Relaxed structures: P4/nmm ZrS(001) on Im-3m W(100)

4 cells of ZrS(001) on 5 of W(100), with [010] along [02-1]; the film is strained by −1.7% and −1.7% in the plane and +2.4% along its normal. The learned potential PET-MAD placed the film on the substrate, for up to three pairs of terminations. DFT then relaxed up to 6 Å on each side of the interface, with the rest of the substrate held and the rest of the film rigid, and the same atoms of each slab alone.

The interface (24 S, 40 W and 24 Zr atoms), relaxed in r2SCAN+rVV10:
88
Lattice="3.1589 6.3177 0 -6.3177 3.1589 0 0 0 40.96" pbc="T T F"
W -1.573 1.579 6.605
W -4.732 4.738 6.605
W -1.573 4.738 6.605
W 1.586 4.738 6.605
W -1.573 7.897 6.605
W -6.315 3.159 8
W -3.156 3.159 8
W 0.002 3.159 8
W -3.156 6.318 8
W 0.002 6.318 8
W -1.579 1.58 9.651
W -4.738 4.738 9.651
W -1.579 4.738 9.651
W 1.58 4.738 9.651
W -1.579 7.897 9.651
W 0 0 11.195
W -3.159 3.159 11.195
W 0 3.159 11.195
W -3.159 6.318 11.195
W 0 6.318 11.195
W -1.583 1.585 12.796
W -4.743 4.735 12.796
W -1.575 4.743 12.796
W 1.583 4.734 12.796
W -1.579 7.898 12.784
W -3.159 3.169 14.354
W 0 3.159 14.352
W -3.159 6.309 14.355
W 0.009 6.318 14.354
W 3.15 6.318 14.355
W -1.579 7.898 15.914
W -1.575 1.616 15.967
W -4.774 4.744 15.967
W -1.544 4.735 15.967
W 1.574 4.704 15.968
W -3.264 3.244 17.501
W -0.001 3.159 17.519
W -3.053 6.236 17.501
W 3.075 6.214 17.501
W 0.083 6.425 17.5
S -1.58 7.901 18.75
S -3.16 4.742 19.445
S 1.578 6.323 19.445
S -0.002 3.165 19.855
Zr -2.407 2.288 20.032
Zr -5.444 3.918 20.03
Zr -0.878 5.57 20.032
Zr -3.914 7.199 20.029
Zr -3.161 4.745 22.152
Zr 1.577 6.324 22.152
Zr -1.582 7.905 22.189
Zr -0.004 3.167 22.323
S -2.384 2.372 22.727
S -5.527 3.944 22.725
S -0.796 5.548 22.727
S -3.939 7.118 22.725
S -0.003 3.167 24.994
S -3.162 4.747 24.994
S 1.576 6.326 24.994
S -1.583 7.906 24.994
Zr -2.372 2.379 25.688
Zr -5.531 3.958 25.688
Zr -0.793 5.538 25.688
Zr -3.952 7.117 25.688
Zr -0.003 3.166 27.719
Zr -3.162 4.745 27.719
Zr 1.576 6.325 27.719
Zr -1.583 7.904 27.719
S -2.372 2.375 28.412
S -5.531 3.955 28.412
S -0.793 5.534 28.412
S -3.951 7.113 28.412
S -0.004 3.16 30.772
S -3.163 4.74 30.772
S 1.575 6.319 30.772
S -1.583 7.898 30.772
Zr -2.374 2.371 31.54
Zr -5.533 3.95 31.54
Zr -0.794 5.53 31.54
Zr -3.953 7.109 31.54
Zr -0.008 3.16 33.463
Zr -3.167 4.74 33.463
Zr 1.571 6.319 33.463
Zr -1.588 7.899 33.463
S -2.377 2.37 34.226
S -5.536 3.949 34.226
S -0.798 5.529 34.226
S -3.957 7.108 34.226

The strained slab of P4/nmm ZrS(001) alone (24 S and 24 Zr atoms), relaxed in r2SCAN+rVV10:
48
Lattice="3.1589 6.3177 0 -6.3177 3.1589 0 0 0 28.8" pbc="T T F"
S -0.011 3.171 6.903
S -3.17 4.75 6.903
S 1.568 6.33 6.903
S -1.59 7.909 6.903
Zr -2.381 2.382 7.808
Zr -5.54 3.961 7.808
Zr -0.801 5.54 7.808
Zr -3.96 7.12 7.808
Zr -0.002 3.168 9.75
Zr -3.161 4.747 9.75
Zr 1.577 6.327 9.75
Zr -1.581 7.906 9.75
S -2.371 2.378 10.55
S -5.53 3.957 10.55
S -0.792 5.537 10.55
S -3.951 7.116 10.55
S -0.005 3.173 12.69
S -3.164 4.752 12.69
S 1.575 6.332 12.69
S -1.584 7.911 12.69
Zr -2.374 2.384 13.384
Zr -5.533 3.964 13.384
Zr -0.795 5.543 13.384
Zr -3.953 7.122 13.384
Zr -0.005 3.171 15.415
Zr -3.164 4.75 15.415
Zr 1.574 6.33 15.415
Zr -1.584 7.909 15.415
S -2.374 2.38 16.109
S -5.532 3.96 16.109
S -0.794 5.539 16.109
S -3.953 7.119 16.109
S -0.006 3.165 18.468
S -3.164 4.745 18.468
S 1.574 6.324 18.468
S -1.585 7.904 18.468
Zr -2.375 2.376 19.237
Zr -5.534 3.955 19.237
Zr -0.796 5.535 19.237
Zr -3.955 7.114 19.237
Zr -0.01 3.166 21.16
Zr -3.169 4.745 21.16
Zr 1.569 6.324 21.16
Zr -1.589 7.904 21.16
S -2.379 2.375 21.922
S -5.538 3.955 21.922
S -0.8 5.534 21.922
S -3.958 7.113 21.922
